Relaxed structures: P63/mcm Zr5Si3(0001) on Fm-3m Au(111)

1 cell of Zr5Si3(0001) on 7 of Au(111), with [11-20] along [2-31]; the film is strained by −3.7% and −3.7% in the plane and +2.0% along its normal. The learned potential PET-MAD placed the film on the substrate, for up to three pairs of terminations. DFT then relaxed up to 6 Å on each side of the interface, with the rest of the substrate held and the rest of the film rigid, and the same atoms of each slab alone.

The interface (35 Au, 15 Si and 25 Zr atoms), relaxed in r2SCAN+rVV10:
75
Lattice="-1.4537 7.5535 0 -5.8147 -5.0357 0 0 0 38.4" pbc="T T F"
Au -5.813 -3.36 7.125
Au -4.359 -0.842 7.125
Au -1.452 -0.842 7.125
Au -5.813 1.676 7.125
Au -2.906 1.676 7.125
Au -4.359 4.194 7.125
Au -1.452 4.194 7.125
Au -4.361 -2.522 9.553
Au -5.814 -0.004 9.553
Au -2.907 -0.004 9.553
Au -4.361 2.514 9.553
Au -1.454 2.514 9.553
Au -2.907 5.032 9.553
Au -1.453 7.55 9.553
Au -5.815 -1.679 11.924
Au -2.907 -1.679 11.924
Au -4.361 0.839 11.924
Au -1.454 0.839 11.924
Au -5.815 3.357 11.924
Au -2.907 3.357 11.924
Au -1.454 5.875 11.924
Au -5.393 -0.376 14.233
Au -2.218 2.305 14.286
Au -2.026 6.838 14.323
Au -5.369 -3.156 14.425
Au -5.024 2.284 14.384
Au -4.082 4.893 14.557
Au -2.988 -0.001 15.486
Au -1.674 4.443 15.898
Au -4.634 -1.791 16.752
Au -3.811 2.345 16.823
Au -0.651 -0.321 16.988
Au -5.879 0.511 17.831
Au -1.204 2.428 17.831
Au -3.503 4.914 17.833
Zr -3.056 0.08 18.396
Zr -5.918 3.448 18.389
Si -1 1.255 20.048
Si -3.05 -2.251 20.101
Zr -5.61 -1.372 20.148
Si -5.053 1.269 20.084
Zr -3.011 3.049 20.134
Zr -1.938 6.153 20.09
Zr -3.023 0.096 21.393
Zr -5.948 3.441 21.385
Si -4.53 -1.745 22.832
Si -0.694 -0.303 22.832
Si -3.868 2.302 22.837
Zr -5.936 0.504 22.856
Zr -1.213 2.391 22.857
Zr -3.396 4.912 22.855
Zr -3.031 0.084 24.262
Zr -5.938 3.443 24.262
Si -2.975 -2.285 25.679
Zr -5.575 -1.386 25.677
Si -5.11 1.22 25.678
Si -1.007 1.318 25.677
Zr -3.031 3.022 25.678
Zr -1.94 6.172 25.678
Zr -3.029 0.086 27.104
Zr -5.941 3.441 27.104
Si -4.541 -1.74 28.538
Si -0.695 -0.309 28.545
Zr -5.931 0.513 28.484
Si -3.858 2.307 28.542
Zr -1.212 2.386 28.486
Zr -3.404 4.914 28.485
Zr -3.032 0.084 30.041
Zr -5.94 3.447 30.041
Si -2.953 -2.29 31.247
Zr -5.589 -1.379 31.237
Si -5.132 1.205 31.239
Si -1.013 1.346 31.241
Zr -3.027 3.032 31.235
Zr -1.939 6.157 31.233

The strained slab of P63/mcm Zr5Si3(0001) alone (15 Si and 25 Zr atoms), relaxed in r2SCAN+rVV10:
40
Lattice="-1.4537 7.5535 0 -5.8147 -5.0357 0 0 0 25.92" pbc="T T F"
Zr -2.909 0.021 6.579
Zr -5.844 3.366 6.579
Si -2.912 -2.34 7.871
Si -4.966 1.179 7.886
Si -0.889 1.205 7.913
Zr -5.485 -1.447 8.235
Zr -2.911 2.961 8.23
Zr -1.829 6.087 8.223
Zr -2.926 0.009 9.43
Zr -5.821 3.373 9.43
Si -4.435 -1.813 10.886
Si -0.58 -0.386 10.875
Zr -5.82 0.437 10.926
Si -3.741 2.236 10.883
Zr -1.1 2.31 10.925
Zr -3.285 4.839 10.927
Zr -2.918 0.01 12.301
Zr -5.825 3.369 12.3
Si -2.862 -2.359 13.718
Zr -5.463 -1.46 13.716
Si -4.997 1.146 13.717
Si -0.894 1.244 13.716
Zr -2.918 2.948 13.717
Zr -1.827 6.098 13.717
Zr -2.916 0.012 15.143
Zr -5.828 3.367 15.143
Zr -5.818 0.439 16.523
Zr -1.099 2.312 16.525
Zr -3.291 4.84 16.523
Si -4.428 -1.814 16.577
Si -0.582 -0.383 16.583
Si -3.745 2.233 16.581
Zr -2.919 0.01 18.08
Zr -5.827 3.373 18.08
Si -2.84 -2.364 19.286
Zr -5.476 -1.452 19.276
Si -5.019 1.132 19.278
Si -0.9 1.272 19.28
Zr -2.914 2.958 19.274
Zr -1.826 6.084 19.272

The interface (35 Au, 15 Si and 25 Zr atoms), relaxed in r2SCAN+rVV10:
75
Lattice="-1.4537 7.5535 0 -5.8147 -5.0357 0 0 0 38.4" pbc="T T F"
Au -5.813 -3.36 6.72
Au -4.359 -0.842 6.72
Au -1.452 -0.842 6.72
Au -5.813 1.676 6.72
Au -2.906 1.676 6.72
Au -4.359 4.194 6.72
Au -1.452 4.194 6.72
Au -4.361 -2.522 9.148
Au -5.814 -0.004 9.148
Au -2.907 -0.004 9.148
Au -4.361 2.514 9.148
Au -1.454 2.514 9.148
Au -2.907 5.032 9.148
Au -1.453 7.55 9.148
Au -5.815 -1.679 11.519
Au -2.907 -1.679 11.519
Au -4.361 0.839 11.519
Au -1.454 0.839 11.519
Au -5.815 3.357 11.519
Au -2.907 3.357 11.519
Au -1.454 5.875 11.519
Au -5.961 -3.391 13.851
Au -1.327 -0.943 13.861
Au -3.009 1.703 13.883
Au -5.761 1.84 13.854
Au -1.407 4.097 13.889
Au -4.278 4.29 13.889
Au -4.352 -0.832 14.309
Au -4.485 -3.318 16.082
Au -2.142 0.314 16.085
Au -6.461 0.527 16.083
Au -4.128 2.169 16.723
Au -1.258 2.916 16.718
Au -3.338 5.017 16.729
Zr -4.359 -0.826 17.278
Au -5.814 -5.026 17.731
Si -5.861 -2.641 19.015
Si -2.047 -1.221 19.03
Si -5.183 1.375 19.02
Zr -2.516 1.447 19.078
Zr -4.763 3.988 19.084
Zr -1.445 4.665 19.084
Zr -4.369 -0.829 20.327
Zr -5.815 -5.025 20.446
Si -4.301 -3.191 21.841
Si -6.442 0.296 21.84
Si -2.35 0.405 21.834
Zr -4.372 2.102 21.828
Zr -1.086 2.732 21.823
Zr -3.274 5.265 21.83
Zr -4.364 -0.828 23.249
Zr -0.006 0.008 23.27
Si -5.876 -2.656 24.675
Si -2.029 -1.223 24.677
Si -5.193 1.39 24.675
Zr -2.547 1.479 24.675
Zr -4.732 3.996 24.676
Zr -1.458 4.626 24.676
Zr -4.367 -0.83 26.092
Zr -0.004 0.011 26.091
Si -4.316 -3.214 27.525
Si -6.46 0.318 27.519
Si -2.327 0.407 27.519
Zr -4.373 2.097 27.497
Zr -1.085 2.738 27.496
Zr -3.283 5.263 27.496
Zr -4.366 -0.828 28.885
Zr -0.01 0.012 29.066
Zr -2.553 1.518 30.164
Zr -4.7 3.986 30.166
Zr -1.487 4.609 30.163
Si -5.822 -2.637 30.387
Si -2.072 -1.182 30.392
Si -5.205 1.339 30.383
Zr -4.368 -0.824 31.705

The strained slab of P63/mcm Zr5Si3(0001) alone (15 Si and 25 Zr atoms), relaxed in r2SCAN+rVV10:
40
Lattice="-1.4537 7.5535 0 -5.8147 -5.0357 0 0 0 28" pbc="T T F"
Zr -4.368 -0.818 6.93
Si -5.851 -2.629 8.214
Si -2.056 -1.211 8.205
Si -5.186 1.364 8.239
Zr -2.541 1.496 8.506
Zr -4.722 3.987 8.499
Zr -1.467 4.636 8.502
Zr -0.013 0.017 9.558
Zr -4.357 -0.832 9.752
Si -4.319 -3.219 11.145
Si -6.457 0.329 11.135
Si -2.317 0.411 11.148
Zr -4.373 2.097 11.179
Zr -1.08 2.741 11.179
Zr -3.281 5.268 11.178
Zr -4.365 -0.827 12.576
Zr -0.004 0.009 12.573
Si -5.875 -2.655 14.002
Si -2.029 -1.222 14.003
Si -5.192 1.392 14.002
Zr -2.547 1.48 14.002
Zr -4.731 3.997 14.002
Zr -1.458 4.628 14.002
Zr -4.366 -0.829 15.419
Zr -0.004 0.012 15.418
Si -6.459 0.32 16.845
Si -2.327 0.409 16.846
Zr -4.372 2.099 16.824
Zr -1.085 2.74 16.823
Zr -3.283 5.264 16.823
Si -4.316 -3.213 16.852
Zr -4.366 -0.826 18.212
Zr -0.009 0.014 18.393
Zr -2.552 1.519 19.491
Zr -4.7 3.988 19.492
Zr -1.486 4.611 19.49
Si -5.821 -2.635 19.714
Si -2.072 -1.18 19.719
Si -5.205 1.341 19.709
Zr -4.367 -0.822 21.032

The interface (35 Au, 15 Si and 25 Zr atoms), relaxed in r2SCAN+rVV10:
75
Lattice="-1.4537 7.5535 0 -5.8147 -5.0357 0 0 0 38.4" pbc="T T F"
Au -5.813 -3.36 6.938
Au -4.359 -0.842 6.938
Au -1.452 -0.842 6.938
Au -5.813 1.676 6.938
Au -2.906 1.676 6.938
Au -4.359 4.194 6.938
Au -1.452 4.194 6.938
Au -4.361 -2.522 9.366
Au -5.814 -0.004 9.366
Au -2.907 -0.004 9.366
Au -4.361 2.514 9.366
Au -1.454 2.514 9.366
Au -2.907 5.032 9.366
Au -1.453 7.55 9.366
Au -5.815 -1.679 11.737
Au -2.907 -1.679 11.737
Au -4.361 0.839 11.737
Au -1.454 0.839 11.737
Au -5.815 3.357 11.737
Au -2.907 3.357 11.737
Au -1.454 5.875 11.737
Au -4.359 -0.838 14.089
Au -2.938 1.683 14.059
Au -4.335 4.223 14.058
Au -1.433 4.166 14.057
Au -5.764 -3.397 14.162
Au -1.438 -0.779 14.15
Au -5.867 1.663 14.164
Au -1.478 2.428 16.406
Au -4.417 2.581 16.409
Au -2.808 5.063 16.397
Au -4.244 -2.485 16.5
Au -5.832 -0.121 16.502
Au -2.993 0.069 16.503
Au -7.266 2.517 17.186
Si -2.043 1.125 18.696
Si -5.25 3.718 18.699
Si -1.4 5.197 18.701
Zr -5.834 -2.118 18.854
Zr -2.509 -1.5 18.852
Zr -4.71 1.072 18.856
Zr -2.897 3.346 19.97
Zr -7.261 2.508 20.088
Si -4.911 2.113 21.55
Si -0.823 2.222 21.549
Si -2.962 5.707 21.547
Zr -3.991 -2.752 21.575
Zr -6.179 -0.21 21.583
Zr -2.884 0.416 21.577
Zr -7.26 2.507 22.981
Zr -2.897 3.348 22.965
Zr -5.806 -2.108 24.396
Zr -2.535 -1.48 24.395
Zr -4.715 1.042 24.396
Si -2.07 1.126 24.396
Si -5.236 3.741 24.395
Si -1.389 5.175 24.397
Zr -7.258 2.509 25.812
Zr -2.899 3.347 25.811
Zr -3.986 -2.741 27.235
Zr -6.174 -0.218 27.234
Zr -2.894 0.415 27.233
Si -4.923 2.117 27.22
Si -0.819 2.21 27.219
Si -2.951 5.718 27.217
Zr -7.261 2.508 28.654
Zr -2.9 3.35 28.654
Zr -5.793 -2.093 29.891
Zr -2.56 -1.471 29.891
Zr -4.714 1.02 29.892
Si -2.033 1.162 30.121
Si -5.228 3.689 30.122
Si -1.443 5.194 30.124
Zr -7.264 2.512 31.472
Zr -2.902 3.349 31.472

The strained slab of P63/mcm Zr5Si3(0001) alone (15 Si and 25 Zr atoms), relaxed in r2SCAN+rVV10:
40
Lattice="-1.4537 7.5535 0 -5.8147 -5.0357 0 0 0 25.92" pbc="T T F"
Si -2.106 1.097 6.543
Si -5.245 3.779 6.561
Si -1.349 5.16 6.556
Zr -5.835 -2.136 6.676
Zr -2.5 -1.493 6.67
Zr -4.724 1.082 6.67
Zr -2.896 3.344 7.799
Zr -1.453 7.544 7.799
Si -4.928 2.123 9.331
Si -0.828 2.205 9.338
Si -2.946 5.712 9.332
Zr -3.989 -2.746 9.403
Zr -6.175 -0.218 9.403
Zr -2.896 0.414 9.397
Zr -7.261 2.506 10.778
Zr -2.902 3.347 10.778
Zr -5.809 -2.109 12.209
Zr -2.538 -1.481 12.208
Zr -4.717 1.041 12.209
Si -2.073 1.125 12.208
Si -5.238 3.74 12.208
Si -1.392 5.174 12.21
Zr -7.261 2.508 13.625
Zr -2.902 3.346 13.624
Zr -3.989 -2.743 15.048
Zr -6.176 -0.219 15.047
Zr -2.897 0.414 15.045
Si -4.926 2.116 15.033
Si -0.822 2.209 15.032
Si -2.954 5.716 15.029
Zr -7.263 2.506 16.467
Zr -2.903 3.349 16.466
Zr -5.796 -2.094 17.703
Zr -2.563 -1.472 17.704
Zr -4.717 1.019 17.705
Si -2.036 1.161 17.933
Si -5.23 3.688 17.935
Si -1.446 5.193 17.936
Zr -2.905 3.347 19.285
Zr -1.452 7.546 19.285
